Relaxed surfaces of TaNb2Se (P4/nmm)

Miller indices refer to the conventional cell with roughly a = 3.3 Å, c = 13.2 Å. A slab's termination, or an adsorbate's site, needn't be the most stable one. Unless it was free, the lattice is the bulk crystal's, which may come from another functional.

A (001) slab (4 Nb, 2 Se and 2 Ta atoms), relaxed in PBEsol:
8
Lattice="3.3355 0 0 0 3.3355 0 0 0 25.3517" pbc="T T F"
Se 2.502 2.502 7.453
Nb 0.834 0.834 8.663
Nb 2.502 2.502 10.276
Ta 0.834 0.834 11.847
Ta 2.502 2.502 13.505
Nb 0.834 0.834 15.076
Nb 2.502 2.502 16.688
Se 0.834 0.834 17.899
